Relaxed point defects in ThK2Ti2O7 (Cmc21)

Each is one defect in a periodic cell, named by the atoms that it adds and removes. Nearby atoms may have rearranged, and its site needn't be the most stable one. Unless it was free, the lattice is the bulk crystal's, which may come from another functional.

One interstitial Th atom (K16O56Th9Ti16, charge +4), loosely relaxed in r2SCAN:
97
Lattice="0 0 -10.9045 0 -10.8803 -5.4522 -10.9464 -2.7201 -5.4522" pbc="T T T"
O -7.006 -12.297 -19.331
Ti -8.731 -12.247 -19.089
Th -10.824 -9.487 -18.988
K -5.702 -10.977 -17.839
O -8.961 -10.923 -17.658
O -8.835 -8.198 -17.747
O -10.883 -9.362 -16.631
Ti -8.63 -9.506 -16.352
Th -10.892 -6.916 -16.398
K -6.657 -6.818 -16.385
Th -10.789 -12.265 -16.344
O -6.848 -9.531 -16.193
Th -3.632 -9.424 -16.213
K -6.844 -12.572 -16.027
O -1.642 -8.424 -15.271
O -9.298 -10.849 -14.958
O -9.194 -8.128 -15.04
O -9.322 -2.704 -14.985
O -9.442 -5.414 -14.946
O -1.638 -11.017 -14.765
O -3.836 -9.465 -13.976
O -7.025 -6.69 -13.713
O -3.854 -4.107 -13.715
Ti -8.739 -12.231 -13.569
O -6.999 -12.107 -13.579
Th -10.856 -9.474 -13.621
Ti -8.76 -6.803 -13.635
K -4.216 -6.752 -13.558
K -6.637 -4.064 -13.573
Ti -2.105 -4.142 -13.585
Ti -2.011 -9.504 -13.465
K -6.625 -9.436 -13.544
Th -10.858 -4.024 -13.547
O 0.001 -9.582 -13.27
O -1.838 -7.877 -12.513
O -1.792 -2.501 -12.421
O -8.909 -8.211 -12.315
O -8.926 -2.769 -12.3
O -9.279 -10.896 -12.234
O -9.27 -5.474 -12.221
O -2.048 -10.609 -11.994
O -1.993 -5.178 -11.962
O -0.052 -1.1 -11.2
Th -10.828 -12.298 -10.971
K -6.602 -12.333 -10.968
Th -10.888 -6.851 -10.974
K -6.658 -6.843 -10.975
O -7.011 -9.65 -10.877
Ti -8.754 -9.515 -10.921
Ti -2.172 -6.779 -10.893
Ti -8.769 -4.117 -10.888
K -4.235 -4.086 -10.918
Ti -2.011 -1.393 -10.862
K -4.235 -9.599 -10.813
O -3.911 -6.911 -10.795
O -7.029 -4.245 -10.803
O -3.841 -1.038 -10.802
O -1.558 -8.321 -9.702
O -1.531 -2.839 -9.667
O -9.165 -8.123 -9.564
O -9.372 -10.849 -9.504
O -9.446 -5.415 -9.511
O -9.11 -2.693 -9.532
O -1.702 -5.606 -9.351
O -1.856 -11.065 -9.276
K -6.805 -9.059 -8.433
O -7.042 -6.556 -8.263
O -3.864 -3.946 -8.272
Ti -2.06 -9.481 -8.21
Ti -8.779 -6.736 -8.163
Th -10.908 -4.052 -8.163
Ti -2.122 -4.064 -8.165
K -4.195 -6.665 -8.139
K -6.642 -3.991 -8.081
K -4.171 -1.293 -8.096
O -0.022 -9.787 -8.008
O -3.877 -9.397 -7.867
O -10.923 -7.09 -7.858
O -0.01 -4.396 -7.891
O -1.686 -7.928 -7.006
O -1.618 -2.533 -6.954
O -9.249 -5.448 -6.77
O -8.954 -2.714 -6.781
O -1.954 -10.489 -6.451
O -2.107 -5.164 -6.526
O -0.023 -6.512 -5.676
O 0 -0.996 -5.61
Ti -2.012 -6.685 -5.473
K -4.317 -4.158 -5.458
O -3.842 -7.174 -5.394
Ti -8.784 -4.098 -5.421
O -3.846 -1.514 -5.446
Ti -2.099 -1.385 -5.441
O -7.053 -4.182 -5.325
O -1.5 -2.856 -4.182
O -1.707 -5.673 -3.853
K -3.908 -1.567 -2.889

One interstitial Ti atom (K16O56Th8Ti17, charge +4), loosely relaxed in r2SCAN:
97
Lattice="0 0 -10.9045 0 -10.8803 -5.4522 -10.9464 -2.7201 -5.4522" pbc="T T T"
O -6.979 -12.055 -19.07
Ti -8.719 -12.221 -19.044
Th -10.872 -9.436 -19.012
O -8.919 -8.207 -17.775
O -9.243 -10.925 -17.667
K -5.064 -10.389 -17.247
K -6.622 -6.938 -16.393
K -6.805 -12.448 -16.257
Th -10.832 -12.326 -16.303
Ti -8.814 -9.52 -16.35
O -7.093 -9.61 -16.166
Ti -2.991 -9.092 -15.856
O -1.459 -8.363 -15.176
O -9.278 -8.106 -15.035
O -9.452 -5.418 -14.973
O -9.21 -2.708 -14.977
O -9.431 -10.87 -14.942
O -1.679 -11.058 -14.734
O -3.755 -9.465 -14.247
O -6.999 -12.075 -13.656
O -7.025 -6.694 -13.739
O -3.927 -4.04 -13.725
Ti -8.724 -12.234 -13.593
Th -10.889 -9.433 -13.636
K -6.587 -9.425 -13.604
Ti -8.759 -6.803 -13.647
K -4.215 -6.749 -13.582
Th -10.86 -4.075 -13.566
Ti -2.184 -4.089 -13.584
K -6.669 -4.023 -13.564
Ti -1.941 -9.598 -13.378
O -0.049 -9.779 -13.258
O -1.807 -7.932 -12.49
O -1.785 -2.486 -12.431
O -8.916 -8.206 -12.331
O -8.907 -2.748 -12.279
O -9.3 -10.886 -12.247
O -9.225 -5.456 -12.24
O -2.042 -5.182 -12.007
O -2.171 -10.605 -11.922
O -0.079 -1.025 -11.254
O -0.02 -6.537 -11.175
Th -10.729 -12.358 -11.012
Th -10.859 -6.769 -10.961
Th 0.001 -4.149 -10.985
K -6.658 -12.331 -10.893
O -7.03 -9.656 -10.884
K -4.342 -9.577 -10.866
Ti -8.76 -9.506 -10.929
K -6.669 -6.86 -10.941
Ti -2.166 -6.769 -10.888
K -4.301 -4.163 -10.916
Ti -8.742 -4.091 -10.887
O -3.904 -6.929 -10.825
O -7.013 -4.221 -10.798
O -3.894 -1.537 -10.776
Ti -2.151 -1.38 -10.832
O -1.499 -8.29 -9.66
O -1.496 -2.817 -9.656
O -9.162 -8.119 -9.582
O -9.391 -10.851 -9.497
O -9.397 -5.42 -9.53
O -9.137 -2.683 -9.534
O -1.737 -5.569 -9.353
O -1.837 -11.087 -9.246
K -6.845 -9.336 -8.321
O -3.888 -9.345 -8.33
O -3.899 -3.921 -8.274
Ti -2.144 -9.45 -8.201
Ti -8.75 -6.777 -8.17
O -7.013 -6.651 -8.237
Th -10.928 -4.096 -8.163
Ti -2.162 -4.006 -8.191
K -4.215 -6.69 -8.146
K -6.646 -3.996 -8.118
K -4.223 -1.265 -8.115
O -0.065 -9.917 -7.878
O -0.048 -4.338 -7.828
O -1.614 -7.93 -6.988
O -1.697 -2.506 -6.954
O -9.255 -5.455 -6.788
O -8.849 -2.697 -6.763
O -2.208 -5.173 -6.562
O -2.347 -10.34 -6.255
O -0.054 -6.424 -5.652
O -0.028 -1.05 -5.637
Ti -1.951 -6.6 -5.524
K -4.343 -4.116 -5.46
O -3.752 -7.508 -5.412
Ti -8.744 -4.124 -5.439
O -3.915 -1.52 -5.39
Ti -2.171 -1.405 -5.383
O -7.021 -4.259 -5.331
O -1.54 -2.872 -4.203
O -1.851 -5.68 -3.862
K -4.149 -1.452 -2.8
O -0.022 -4.346 -2.485

O in place of one K atom (K15O57Th8Ti16, charge +1, atomic moments summing to 1.7 μB), loosely relaxed in r2SCAN:
96
Lattice="0 0 -10.9045 0 -10.8803 -5.4522 -10.9464 -2.7201 -5.4522" pbc="T T T"
Ti -8.767 -12.255 -19.094
O -7.035 -12.13 -19.134
O -9.246 -10.714 -17.896
O -8.887 -7.938 -17.508
K -6.622 -12.322 -16.459
K -4.276 -9.613 -16.414
Ti -8.778 -9.489 -16.411
K -6.632 -6.954 -16.379
O -7.038 -9.665 -16.312
Ti -8.832 -4.286 -16.197
O -9.457 -10.996 -15.188
O -1.711 -10.873 -15.056
O -9.479 -5.635 -15.09
O -1.572 -8.15 -14.995
O -9.207 -8.347 -14.821
O -9.134 -2.965 -14.757
O -7.079 -12.092 -13.89
Ti -8.818 -12.083 -13.826
Ti -2.201 -9.538 -13.652
O -3.943 -9.427 -13.749
O -7.046 -6.702 -13.715
O -3.917 -3.928 -13.713
K -6.705 -9.46 -13.589
Ti -8.786 -6.85 -13.577
Th -0.01 -6.777 -13.641
K -4.261 -6.729 -13.601
Ti -2.173 -4.078 -13.642
K -6.695 -3.992 -13.636
O -0.005 -9.799 -13.408
O -10.754 -12.582 -13.243
O -9.221 -10.709 -12.451
O -9.254 -5.292 -12.4
O -2.041 -10.904 -12.303
O -1.733 -8.184 -12.281
O -2.094 -5.422 -12.245
O -1.612 -2.708 -12.247
O -8.897 -7.97 -12.046
O -8.911 -2.491 -12.023
O -0.015 -6.539 -11.205
Th -0.062 -9.571 -11.068
O -10.928 -3.761 -11.127
O -7.083 -12.405 -11.047
K -4.343 -9.689 -10.961
Th -10.937 -6.885 -10.957
Th -0.065 -4.231 -11.017
Ti -8.763 -9.553 -10.904
K -6.675 -6.868 -10.923
Ti -2.187 -6.826 -10.916
O -7.031 -4.211 -10.856
K -4.28 -4.184 -10.949
Ti -8.777 -4.061 -10.897
Ti -2.191 -1.373 -10.917
O -7.03 -9.613 -10.839
O -3.927 -6.97 -10.81
O -3.912 -1.509 -10.819
O -9.447 -11.003 -9.661
O -9.429 -5.565 -9.655
O -1.74 -5.432 -9.559
O -1.467 -2.688 -9.557
O -1.702 -10.845 -9.548
O -1.499 -8.159 -9.522
O -9.186 -8.316 -9.382
O -9.111 -2.92 -9.268
O -3.926 -9.401 -8.284
O -7.035 -6.683 -8.272
O -3.91 -3.923 -8.293
K -6.722 -9.47 -8.193
Ti -2.194 -9.521 -8.198
Ti -8.78 -6.786 -8.178
K -4.282 -6.707 -8.156
Ti -2.167 -4.063 -8.187
Th -0.05 -6.728 -8.128
K -6.715 -3.983 -8.142
K -4.383 -1.29 -8.057
Th -0.029 -1.324 -8.099
O -0.007 -4.395 -7.878
O -9.252 -5.271 -6.963
O -2.024 -10.902 -6.843
O -1.706 -8.186 -6.817
O -2.103 -5.458 -6.849
O -1.662 -2.73 -6.809
O -8.034 -2.069 -6.155
O -10.663 -3.567 -5.84
O -0.023 -6.529 -5.698
Th -0.105 -9.501 -5.492
Ti -2.209 -6.778 -5.468
K -4.362 -4.101 -5.493
O -3.949 -6.935 -5.376
O -7.093 -4.38 -5.401
O -3.867 -1.499 -5.356
Ti -2.145 -1.382 -5.446
O -1.783 -5.433 -4.101
O -1.512 -2.723 -4.082
K -4.339 -1.282 -2.775
Th -0.021 -1.317 -2.724
O -0.007 -4.412 -2.475

O in place of one K atom (K15O57Th8Ti16, charge +3), loosely relaxed in r2SCAN:
96
Lattice="0 0 -10.9045 0 -10.8803 -5.4522 -10.9464 -2.7201 -5.4522" pbc="T T T"
Ti -8.772 -12.238 -19.112
O -7.039 -12.128 -19.131
O -10.942 -12.545 -18.8
O -9.248 -10.742 -17.854
O -8.89 -7.954 -17.548
O -10.781 -3.657 -16.723
K -6.598 -12.311 -16.453
K -4.266 -9.614 -16.405
Ti -8.782 -9.5 -16.392
K -6.609 -6.962 -16.376
O -7.047 -9.65 -16.296
Ti -8.787 -4.227 -16.221
O -9.471 -10.945 -15.122
O -1.69 -10.856 -15.053
O -9.476 -5.571 -15.054
O -1.53 -8.146 -14.982
O -9.241 -8.275 -14.876
O -9.194 -2.895 -14.811
O -7.068 -12.092 -13.9
Ti -8.802 -12.102 -13.766
O -3.927 -9.417 -13.738
O -7.041 -6.699 -13.708
O -3.912 -3.946 -13.703
K -6.691 -9.459 -13.572
Ti -2.19 -9.528 -13.647
Ti -8.779 -6.816 -13.602
Th -0.005 -6.767 -13.628
K -4.271 -6.728 -13.597
Ti -2.174 -4.075 -13.639
K -6.684 -3.971 -13.616
O -10.937 -7.117 -13.289
O -10.793 -12.61 -13.231
O -9.254 -10.727 -12.414
O -9.244 -5.32 -12.361
O -2.05 -10.927 -12.326
O -1.708 -8.201 -12.26
O -2.068 -5.46 -12.287
O -1.64 -2.742 -12.238
O -8.878 -8.018 -12.1
O -8.879 -2.528 -12.068
O -7.41 -12.573 -11.283
O -0.009 -6.512 -11.24
O -10.917 -3.736 -11.188
Th -0.034 -9.547 -11.015
Th -0.033 -4.183 -10.977
K -4.342 -9.686 -10.948
Ti -8.762 -9.563 -10.906
Th -10.926 -6.86 -10.937
K -6.657 -6.854 -10.926
Ti -2.17 -6.83 -10.908
K -4.269 -4.165 -10.935
Ti -8.777 -4.074 -10.885
Ti -2.166 -1.376 -10.91
O -7.027 -9.595 -10.835
O -3.907 -6.946 -10.811
O -7.033 -4.189 -10.82
O -3.89 -1.489 -10.804
O -9.457 -10.965 -9.624
O -1.673 -10.837 -9.573
O -9.435 -5.517 -9.622
O -1.699 -5.41 -9.578
O -1.483 -8.146 -9.514
O -1.471 -2.696 -9.538
O -9.198 -8.266 -9.418
O -9.179 -2.851 -9.326
O -3.899 -9.396 -8.276
O -7.031 -6.67 -8.269
O -3.898 -3.943 -8.27
K -6.702 -9.461 -8.183
Ti -2.17 -9.517 -8.196
Ti -8.77 -6.771 -8.183
Ti -2.161 -4.059 -8.186
K -4.28 -6.711 -8.147
Th -0.033 -6.735 -8.133
K -6.697 -3.964 -8.105
K -4.392 -1.289 -8.05
Th -0.018 -1.33 -8.128
O -10.939 -7.109 -7.902
O -2.028 -10.926 -6.869
O -2.065 -5.492 -6.874
O -9.231 -5.249 -6.937
O -1.66 -8.206 -6.794
O -1.652 -2.749 -6.794
O -8.382 -2.331 -6.409
O -0.002 -6.495 -5.707
Th -0.065 -9.546 -5.474
Ti -2.182 -6.794 -5.459
K -4.356 -4.091 -5.48
Ti -2.144 -1.379 -5.456
O -3.917 -6.927 -5.372
O -3.861 -1.491 -5.355
O -7.064 -4.399 -5.336
O -1.741 -5.42 -4.113
O -1.504 -2.713 -4.079
K -4.341 -1.281 -2.773
Th -0.051 -1.337 -2.711

O in place of one K atom (K15O57Th8Ti16, charge -1), loosely relaxed in r2SCAN:
96
Lattice="0 0 -10.9045 0 -10.8803 -5.4522 -10.9464 -2.7201 -5.4522" pbc="T T T"
Th -10.945 -9.474 -19.251
Ti -8.76 -12.21 -19.128
O -7.04 -12.016 -19.01
O -9.391 -10.714 -17.848
O -8.931 -7.945 -17.502
Th -10.919 -6.803 -16.512
K -6.678 -12.336 -16.358
O -7.02 -9.721 -16.392
K -4.216 -9.624 -16.363
Ti -8.767 -9.508 -16.382
K -6.596 -7.105 -16.373
O -10.894 -3.695 -16.186
O -9.354 -10.984 -15.135
O -1.583 -8.273 -15.119
O -9.433 -5.558 -15.085
O -2.007 -11.05 -14.796
O -8.935 -8.337 -14.79
O -8.931 -2.909 -14.764
Th -10.944 -9.491 -13.82
Th -10.937 -4.018 -13.788
O -7.033 -12.047 -13.71
Ti -8.769 -6.783 -13.667
K -4.269 -6.66 -13.651
O -7.024 -6.601 -13.651
Ti -8.758 -12.212 -13.643
O -0.003 -9.848 -13.572
Ti -2.172 -9.508 -13.644
K -6.685 -9.427 -13.606
O -3.922 -9.325 -13.649
Ti -2.145 -4.045 -13.646
K -6.642 -3.871 -13.589
O -3.89 -3.858 -13.646
O -9.384 -10.711 -12.4
O -1.572 -7.983 -12.404
O -9.394 -5.291 -12.371
O -1.511 -2.547 -12.379
O -1.958 -10.658 -12.061
O -8.954 -7.944 -12.061
O -8.986 -2.508 -12.071
O -1.996 -5.202 -12.04
Th 0 -9.503 -11.064
Th -10.921 -6.821 -11.079
O -7.031 -4.226 -10.957
O -3.9 -1.498 -10.977
K -4.311 -9.675 -10.911
O -7.019 -9.6 -10.924
Ti -8.751 -9.501 -10.924
K -6.689 -6.86 -10.916
O -3.939 -6.947 -10.948
Ti -2.191 -6.765 -10.933
K -4.247 -4.14 -10.914
Ti -8.781 -4.035 -10.926
Ti -2.156 -1.341 -10.923
O 0 -6.417 -10.8
O -10.932 -3.663 -10.761
O -9.392 -10.975 -9.659
O -1.631 -8.269 -9.692
O -1.567 -2.841 -9.667
O -9.375 -5.551 -9.648
O -2.02 -11.073 -9.31
O -8.966 -8.313 -9.336
O -2.005 -5.625 -9.32
O -8.928 -2.887 -9.342
Th -10.902 -3.961 -8.317
K -6.637 -3.957 -8.305
O -0.035 -9.77 -8.249
Ti -2.166 -9.513 -8.225
K -6.681 -9.417 -8.223
O -3.92 -9.339 -8.177
Ti -8.767 -6.775 -8.182
K -4.252 -6.688 -8.187
O -7.015 -6.614 -8.195
Ti -2.156 -4.07 -8.195
O -3.902 -3.881 -8.214
O -0.005 -4.471 -8.071
K -4.33 -1.245 -8.105
O -10.932 -7.157 -8.045
O -1.572 -7.99 -6.941
O -9.348 -5.254 -6.916
O -1.519 -2.565 -6.934
O -9.206 -2.52 -6.703
O -1.888 -10.672 -6.617
O -2.019 -5.197 -6.578
O -6.985 -3.392 -5.809
Th -0.01 -9.473 -5.622
O -3.915 -6.954 -5.474
Ti -2.171 -6.744 -5.468
K -4.338 -4.093 -5.465
Ti -8.783 -3.981 -5.455
O -3.851 -1.529 -5.492
Ti -2.133 -1.34 -5.46
O -0.013 -6.416 -5.355
O -7.006 -4.684 -5.108
O -1.516 -2.842 -4.203
O -1.984 -5.609 -3.858
K -4.351 -1.233 -2.85

O in place of one K atom (K15O57Th8Ti16, charge -3), loosely relaxed in r2SCAN:
96
Lattice="0 0 -10.9045 0 -10.8803 -5.4522 -10.9464 -2.7201 -5.4522" pbc="T T T"
Ti -8.756 -12.188 -19.068
O -7.08 -11.925 -18.77
O -9.482 -10.731 -17.838
O -8.971 -8.01 -17.542
Th -10.886 -6.775 -16.578
O -7.06 -9.716 -16.382
K -4.31 -9.664 -16.376
Ti -8.809 -9.521 -16.369
K -6.761 -6.936 -16.362
K -6.667 -12.371 -16.307
O -9.418 -11.04 -15.152
O -1.637 -8.331 -15.146
O -9.526 -5.725 -15.02
O -8.939 -8.407 -14.759
O -2.123 -11.143 -14.742
O -8.794 -2.94 -14.641
Th -0.038 -6.808 -13.85
Th -10.841 -4.072 -13.949
O -7.015 -12.023 -13.764
Ti -8.738 -12.213 -13.659
O -0.009 -9.89 -13.674
Ti -2.192 -9.58 -13.676
K -4.286 -6.722 -13.657
Ti -2.166 -4.095 -13.667
K -6.696 -9.426 -13.61
O -3.948 -9.361 -13.636
Ti -8.796 -6.829 -13.644
O -7.034 -6.638 -13.649
K -6.597 -4.009 -13.568
O -3.917 -3.901 -13.63
O -9.366 -10.678 -12.442
O -1.578 -8.01 -12.413
O -9.382 -5.289 -12.395
O -1.539 -2.575 -12.408
O -1.923 -10.637 -12.043
O -8.957 -7.94 -12.017
O -2.013 -5.235 -12.048
O -9.018 -2.497 -12.017
Th -0.03 -9.541 -11.099
Th -10.931 -6.861 -11.071
O -3.945 -1.558 -10.986
K -4.336 -9.752 -10.933
O -7.001 -9.566 -10.942
Ti -8.734 -9.527 -10.93
O -3.94 -6.991 -10.95
K -6.707 -6.869 -10.924
Ti -2.184 -6.783 -10.936
O -7.033 -4.231 -10.941
K -4.235 -4.177 -10.913
Ti -8.8 -4.061 -10.931
Ti -2.195 -1.341 -10.943
O -0.031 -6.412 -10.769
O -0.09 -0.887 -10.797
O -10.911 -3.695 -10.708
O -9.361 -11.023 -9.688
O -1.596 -8.319 -9.686
O -9.357 -5.609 -9.72
O -1.549 -2.894 -9.7
O -8.994 -8.394 -9.352
O -2.009 -11.094 -9.301
O -2.059 -5.67 -9.298
O -8.914 -2.938 -9.289
Th -0.029 -6.814 -8.366
Th -10.878 -4.031 -8.293
Ti -2.216 -9.563 -8.214
K -6.696 -9.398 -8.226
O -3.968 -9.354 -8.235
Ti -8.8 -6.811 -8.227
O -7.038 -6.662 -8.245
K -4.287 -6.694 -8.174
Ti -2.158 -4.085 -8.203
K -6.684 -4.029 -8.211
O -3.909 -3.874 -8.239
O -0.02 -9.858 -8.051
K -4.37 -1.273 -8.113
O -0.042 -4.566 -7.992
O -9.523 -5.438 -7.081
O -1.637 -8 -6.969
O -1.465 -2.585 -6.969
O -2.06 -10.644 -6.582
O -2.1 -5.206 -6.562
O -8.937 -2.401 -6.633
Th -0.021 -9.515 -5.65
O -6.846 -4.489 -5.615
O -3.753 -1.512 -5.604
O -3.989 -7.02 -5.489
Ti -2.245 -6.777 -5.49
K -4.335 -4.021 -5.454
Ti -2.051 -1.373 -5.498
O -0.063 -6.471 -5.379
Ti -7.686 -2.976 -5.308
O -6.399 -1.906 -4.963
O -1.561 -2.892 -4.227
O -2.086 -5.683 -3.865
K -4.502 -1.29 -3.042
O -0.056 -4.539 -2.737

O in place of one K atom (K15O57Th8Ti16, charge -2, atomic moments summing to 0.8 μB), loosely relaxed in r2SCAN:
96
Lattice="0 0 -10.9045 0 -10.8803 -5.4522 -10.9464 -2.7201 -5.4522" pbc="T T T"
O -10.94 -12.645 -19.081
Ti -8.805 -12.184 -19.045
O -7.073 -11.954 -18.906
O -9.462 -10.734 -17.854
O -8.976 -8.009 -17.546
Th -10.868 -6.776 -16.591
K -6.669 -12.351 -16.35
O -7.053 -9.705 -16.401
K -4.315 -9.641 -16.376
Ti -8.802 -9.51 -16.372
K -6.801 -6.858 -16.375
O -9.42 -11.047 -15.158
O -1.634 -8.332 -15.14
O -9.508 -5.717 -15.042
O -2.106 -11.132 -14.754
O -8.94 -8.411 -14.762
O -8.802 -2.977 -14.628
Th -10.874 -4.103 -13.947
O -7.019 -12.027 -13.781
Th -0.046 -6.784 -13.845
Ti -8.747 -12.206 -13.683
Ti -2.203 -9.578 -13.668
Ti -8.795 -6.819 -13.655
K -4.283 -6.73 -13.653
O -7.033 -6.628 -13.66
Ti -2.171 -4.1 -13.666
K -6.69 -9.419 -13.623
O -3.951 -9.364 -13.643
O -3.921 -3.917 -13.621
K -6.579 -4.007 -13.521
O -9.385 -10.683 -12.453
O -1.568 -8.028 -12.411
O -9.379 -5.284 -12.403
O -1.556 -2.583 -12.408
O -1.999 -5.252 -12.066
O -1.965 -10.654 -12.047
O -8.967 -7.944 -12.029
O -8.979 -2.474 -11.996
Th -0.044 -9.562 -11.098
Th -10.945 -6.864 -11.079
O -7.023 -9.597 -10.954
O -3.929 -7.001 -10.953
O -3.957 -1.561 -10.971
K -4.355 -9.762 -10.93
Ti -8.756 -9.529 -10.938
K -6.7 -6.887 -10.927
Ti -2.177 -6.792 -10.94
O -7.036 -4.238 -10.93
K -4.233 -4.187 -10.904
Ti -8.799 -4.065 -10.93
Ti -2.207 -1.342 -10.945
O -0.02 -6.414 -10.78
O -10.923 -3.708 -10.751
O -0.093 -0.89 -10.806
O -9.376 -11.061 -9.689
O -1.576 -8.32 -9.68
O -9.364 -5.618 -9.733
O -1.553 -2.893 -9.705
O -1.996 -11.084 -9.328
O -8.993 -8.404 -9.348
O -2.053 -5.662 -9.317
O -8.938 -2.945 -9.279
Th -0.032 -6.788 -8.372
Th -10.889 -4.066 -8.31
Ti -2.218 -9.556 -8.224
K -6.691 -9.391 -8.232
O -3.964 -9.351 -8.247
Ti -8.801 -6.807 -8.228
K -4.289 -6.699 -8.189
O -7.04 -6.649 -8.242
Ti -2.17 -4.092 -8.209
K -6.693 -4.007 -8.235
O -3.919 -3.889 -8.228
K -4.355 -1.28 -8.129
O -0.009 -9.896 -8.035
O -0.04 -4.534 -8.014
O -9.503 -5.425 -7.082
O -1.629 -8.016 -6.968
O -1.496 -2.585 -6.975
O -2.084 -10.658 -6.601
O -2.07 -5.234 -6.587
O -8.876 -2.36 -6.588
Th -0.055 -9.524 -5.661
O -6.786 -4.316 -5.622
O -3.806 -1.558 -5.574
O -3.992 -7.001 -5.497
Ti -2.244 -6.788 -5.494
Ti -2.095 -1.379 -5.504
O -0.061 -6.481 -5.369
K -4.238 -4.097 -5.436
Ti -7.748 -2.922 -5.244
O -6.36 -1.847 -4.683
O -1.571 -2.884 -4.231
O -2.081 -5.676 -3.883
K -4.381 -1.284 -2.914
O -0.056 -4.52 -2.747

O in place of one Th atom (K16O57Th7Ti16, charge -2), loosely relaxed in r2SCAN:
96
Lattice="0 0 -10.9045 0 -10.8803 -5.4522 -10.9464 -2.7201 -5.4522" pbc="T T T"
O -10.94 -12.452 -19.379
Ti -8.825 -12.166 -19.142
O -7.052 -12.186 -18.999
O -9.2 -10.611 -18.006
O -8.91 -7.891 -17.447
O -10.481 -13.125 -16.741
O -7.002 -9.665 -16.383
Ti -8.772 -9.584 -16.409
K -4.22 -9.607 -16.364
O -10.944 -9.2 -16.416
K -6.743 -12.325 -16.321
K -6.706 -6.894 -16.342
O -10.941 -3.64 -16.205
O -1.725 -8.258 -15.144
O -9.445 -5.577 -15.09
O -9.187 -10.928 -15.047
O -2.057 -10.995 -14.885
O -9.04 -8.313 -14.822
O -8.91 -3.002 -14.65
Th -10.941 -9.632 -13.93
Ti -8.787 -12.238 -13.672
K -6.765 -9.445 -13.656
Th -0.046 -6.835 -13.692
O -7.073 -6.647 -13.651
K -6.663 -4.019 -13.652
O -3.882 -3.859 -13.689
O -7.017 -12.129 -13.613
Ti -2.222 -9.498 -13.606
O -3.988 -9.371 -13.645
Ti -8.841 -6.803 -13.647
K -4.23 -6.701 -13.638
Ti -2.125 -4.062 -13.642
O -10.936 -12.494 -13.482
O -10.936 -7.255 -13.44
O -1.803 -7.925 -12.517
O -9.349 -10.693 -12.402
O -9.399 -5.267 -12.357
O -1.511 -2.584 -12.353
O -2.026 -10.874 -12.28
O -2.023 -5.22 -12.1
O -8.93 -7.923 -11.991
O -9.19 -2.508 -11.948
Ti -2.186 -6.838 -10.965
Th -0.007 -4.128 -11.032
K -6.725 -12.315 -10.882
O -6.975 -9.652 -10.933
K -4.208 -9.585 -10.927
Ti -8.739 -9.498 -10.926
K -6.676 -6.912 -10.908
O -3.957 -6.905 -10.917
O -7.02 -4.231 -10.948
K -4.225 -4.164 -10.916
O -10.876 -3.585 -10.895
O -3.925 -1.534 -10.948
Ti -2.168 -1.317 -10.909
Ti -8.765 -4.215 -10.796
O -10.933 -9.27 -10.733
O -9.18 -11.077 -9.757
O -9.415 -5.612 -9.669
O -1.749 -8.15 -9.582
O -1.524 -2.78 -9.601
O -2.012 -11.066 -9.361
O -1.887 -5.513 -9.448
O -8.953 -8.384 -9.293
O -8.918 -3.028 -9.227
Ti -2.176 -9.497 -8.267
Th -0.06 -1.189 -8.287
K -6.711 -9.463 -8.172
O -3.943 -9.379 -8.195
K -4.202 -6.707 -8.208
O -7.036 -6.621 -8.207
Ti -2.112 -4.082 -8.198
O -3.878 -3.914 -8.211
K -4.249 -1.261 -8.193
Ti -8.793 -6.85 -8.139
K -6.66 -3.995 -8.115
O -10.931 -7.235 -8.029
O -1.611 -8.025 -6.92
O -9.432 -5.267 -6.924
O -1.509 -2.629 -6.866
O -1.947 -10.744 -6.695
O -2.017 -5.274 -6.626
O -8.987 -2.491 -6.542
Th -0.039 -9.468 -5.567
Th -0.038 -4.229 -5.6
O -3.978 -6.933 -5.482
Ti -2.217 -6.807 -5.475
O -7.049 -4.242 -5.457
K -4.247 -4.166 -5.472
O -3.933 -1.529 -5.463
Ti -2.188 -1.307 -5.486
Ti -8.812 -4.035 -5.416
O -1.422 -2.754 -4.189
O -1.963 -5.538 -3.956
Th -0.03 -1.204 -2.789
K -4.263 -1.245 -2.721
